Relaxed crystal structures

InGeSb (I4/mmm), relaxed in r2SCAN+rVV10:
{"group": "I4/mmm", "cell": {"a": 3.927, "c": 21.079}, "sites": [["In", "4e", 0, 0, 0.115], ["Ge", "4e", 0, 0, 0.242], ["Sb", "4e", 0, 0, 0.4343]]}

InGeSb (P3m1), relaxed in r2SCAN+rVV10:
{"group": "P3m1", "cell": {"a": 4.41, "c": 10.955}, "sites": [["Ge", "1a", 0, 0, 0], ["Ge", "1b", "1/3", "2/3", 0.0636], ["In", "1b", "1/3", "2/3", 0.3048], ["Sb", "1c", "2/3", "1/3", 0.4052], ["In", "1c", "2/3", "1/3", 0.6598], ["Sb", "1a", 0, 0, 0.758]]}

InGeSb (P3), relaxed in r2SCAN+rVV10:
{"group": "P3", "cell": {"a": 7.976, "c": 39.817}, "sites": [["Ge", "1a", 0, 0, -0.003], ["Ge", "3d", 0.5189, 0.0008, -0.0064], ["Ge", "1b", "1/3", "2/3", 0.014], ["Ge", "3d", 0.819, 0.6663, 0.0158], ["Ge", "1b", "1/3", "2/3", 0.076], ["Ge", "3d", 0.8184, 0.6623, 0.0773], ["Ge", "1c", "2/3", "1/3", 0.0992], ["Ge", "3d", 0.1786, 0.3331, 0.097], ["Ge", "1c", "2/3", "1/3", 0.1601], ["Ge", "3d", 0.1809, 0.3391, 0.1589], ["Ge", "1a", 0, 0, 0.1774], ["Ge", "3d", 0.4864, 0.0012, 0.1812], ["In", "3d", 0.3696, 0.0003, 0.2443], ["Sb", "1a", 0, 0, 0.2475], ["Sb", "1b", "1/3", "2/3", 0.2747], ["Sb", "1c", "2/3", "1/3", 0.275], ["In", "1a", 0, 0, 0.3323], ["In", "1b", "1/3", "2/3", 0.3445], ["In", "1c", "2/3", "1/3", 0.3448], ["Sb", "3d", 0.6771, -0.0002, 0.3639], ["In", "3d", 0.6742, -0.0001, 0.435], ["Sb", "3d", 0.3382, 0.0001, 0.4586], ["In", "3d", 0.3341, 0, 0.5297], ["Sb", "1a", 0, 0, 0.5532], ["Sb", "1b", "1/3", "2/3", 0.5533], ["Sb", "1c", "2/3", "1/3", 0.5533], ["In", "1a", 0, 0, 0.6246], ["In", "1b", "1/3", "2/3", 0.6243], ["In", "1c", "2/3", "1/3", 0.6243], ["Sb", "3d", 0.6657, -0.0001, 0.6479], ["In", "3d", 0.6645, -0.0001, 0.719], ["Sb", "3d", 0.3296, 0.0001, 0.7426], ["In", "3d", 0.312, 0.0006, 0.8139], ["Sb", "1a", 0, 0, 0.8483], ["Sb", "1b", "1/3", "2/3", 0.8308], ["Sb", "1c", "2/3", "1/3", 0.8314], ["In", "1a", 0, 0, 0.9311], ["In", "1b", "1/3", "2/3", 0.9001], ["In", "1c", "2/3", "1/3", 0.9009], ["Sb", "3d", 0.6329, -0.0015, 0.9299]]}

InGeSb (P31), relaxed in r2SCAN+rVV10:
{"group": "P3_1", "cell": {"a": 7.674, "c": 10.715}, "sites": [["Ge", "3a", 0.1918, 0.0947, 0.009], ["Ge", "3a", 0.2021, 0.1029, 0.2443], ["In", "3a", 0.5759, 0.7866, -0.0017], ["Sb", "3a", 0.5683, 0.7863, 0.2595], ["In", "3a", 0.8849, 0.4657, 0], ["Sb", "3a", 0.8861, 0.4175, 0.2611]]}

InGeSb (P63mc), relaxed in r2SCAN+rVV10:
{"group": "P6_3mc", "cell": {"a": 4.001, "c": 11.177}, "sites": [["In", "2a", 0, 0, 0], ["Sb", "2b", "1/3", "2/3", 0.1979], ["Ge", "2b", "2/3", "1/3", 0.3298]]}

InGeSb (P3), relaxed in r2SCAN+rVV10:
{"group": "P3", "cell": {"a": 7.96, "c": 39.97}, "sites": [["Ge", "1a", 0, 0, -0.004], ["Ge", "3d", 0.4762, 0.0046, 0.0052], ["Ge", "1b", "1/3", "2/3", 0.0236], ["Ge", "3d", 0.8609, 0.6819, 0.0248], ["Ge", "1b", "1/3", "2/3", 0.0855], ["Ge", "3d", 0.8355, 0.6657, 0.0861], ["Ge", "1c", "2/3", "1/3", 0.1072], ["Ge", "3d", 0.168, 0.3332, 0.1069], ["Ge", "1c", "2/3", "1/3", 0.1687], ["Ge", "3d", 0.1845, 0.3376, 0.1686], ["Ge", "1a", 0, 0, 0.1879], ["Ge", "3d", 0.4797, 0.0024, 0.1906], ["In", "3d", 0.3543, 0.0024, 0.254], ["Sb", "3d", 0.6814, -0.0015, 0.2791], ["In", "3d", 0.6743, -0.0002, 0.3497], ["Sb", "1a", 0, 0, 0.3764], ["Sb", "1b", "1/3", "2/3", 0.3721], ["Sb", "1c", "2/3", "1/3", 0.3719], ["In", "1a", 0, 0, 0.4465], ["In", "1b", "1/3", "2/3", 0.4428], ["In", "1c", "2/3", "1/3", 0.4427], ["Sb", "3d", 0.3366, 0.0001, 0.4678], ["In", "3d", 0.3353, 0, 0.5383], ["Sb", "3d", 0.6682, 0, 0.5622], ["In", "3d", 0.6675, 0, 0.633], ["Sb", "3d", 0.3344, -0.0001, 0.657], ["In", "3d", 0.3359, -0.0004, 0.7275], ["Sb", "1a", 0, 0, 0.7495], ["Sb", "1b", "1/3", "2/3", 0.7523], ["Sb", "1c", "2/3", "1/3", 0.7519], ["In", "1a", 0, 0, 0.8196], ["In", "1b", "1/3", "2/3", 0.8232], ["In", "1c", "2/3", "1/3", 0.8228], ["Sb", "3d", 0.6728, 0.0006, 0.8457], ["In", "3d", 0.6715, 0.0039, 0.9165], ["Sb", "3d", 0.3417, -0.0038, 0.9417]]}

InGeSb (P3), relaxed in r2SCAN+rVV10:
{"group": "P3", "cell": {"a": 7.971, "c": 43.226}, "sites": [["Ge", "1a", 0, 0, -0.0028], ["Ge", "3d", 0.4887, -0.0025, -0.0026], ["Ge", "1b", "1/3", "2/3", 0.0171], ["Ge", "3d", 0.8408, 0.6686, 0.0165], ["Ge", "1b", "1/3", "2/3", 0.0737], ["Ge", "3d", 0.8338, 0.6645, 0.0732], ["Ge", "1c", "2/3", "1/3", 0.0928], ["Ge", "3d", 0.1672, 0.3321, 0.0922], ["Ge", "1c", "2/3", "1/3", 0.1493], ["Ge", "3d", 0.1762, 0.3385, 0.1491], ["Ge", "1a", 0, 0, 0.1662], ["Ge", "3d", 0.4907, 0.0024, 0.1694], ["In", "3d", 0.3713, 0.0014, 0.2275], ["Sb", "1a", 0, 0, 0.2305], ["Sb", "1b", "1/3", "2/3", 0.2555], ["Sb", "1c", "2/3", "1/3", 0.2563], ["In", "1a", 0, 0, 0.309], ["In", "1b", "1/3", "2/3", 0.3198], ["In", "1c", "2/3", "1/3", 0.3205], ["Sb", "3d", 0.6767, -0.0005, 0.3379], ["In", "3d", 0.6741, -0.0003, 0.4034], ["Sb", "3d", 0.3384, 0.0003, 0.4252], ["In", "3d", 0.3346, 0.0002, 0.491], ["Sb", "3d", 0.6676, -0.0002, 0.5129], ["In", "3d", 0.6673, -0.0007, 0.5783], ["Sb", "1a", 0, 0, 0.6006], ["Sb", "1b", "1/3", "2/3", 0.6001], ["Sb", "1c", "2/3", "1/3", 0.5995], ["In", "1a", 0, 0, 0.6662], ["In", "1b", "1/3", "2/3", 0.6656], ["In", "1c", "2/3", "1/3", 0.6648], ["Sb", "3d", 0.3356, 0.0014, 0.6873], ["In", "3d", 0.3381, 0.0018, 0.7528], ["Sb", "3d", 0.6703, -0.0032, 0.7747], ["In", "3d", 0.6602, -0.022, 0.8405], ["Sb", "1a", 0, 0, 0.8674], ["Ge", "1b", "1/3", "2/3", 0.8566], ["Sb", "1c", "2/3", "1/3", 0.8503], ["In", "1a", 0, 0, 0.9358], ["Ge", "1b", "1/3", "2/3", 0.913], ["In", "1c", "2/3", "1/3", 0.9136], ["Sb", "3d", 0.3728, -0.0159, 0.9391]]}

InGeSb (Pbcn), relaxed in r2SCAN+rVV10:
{"group": "Pbcn", "cell": {"a": 13.264, "b": 7.609, "c": 7.203}, "sites": [["In", "8d", 0.1549, 0.1688, 0.0657], ["Ge", "8d", 0.0069, 0.3562, 0.9228], ["Sb", "8d", 0.1559, 0.1888, 0.4581]]}
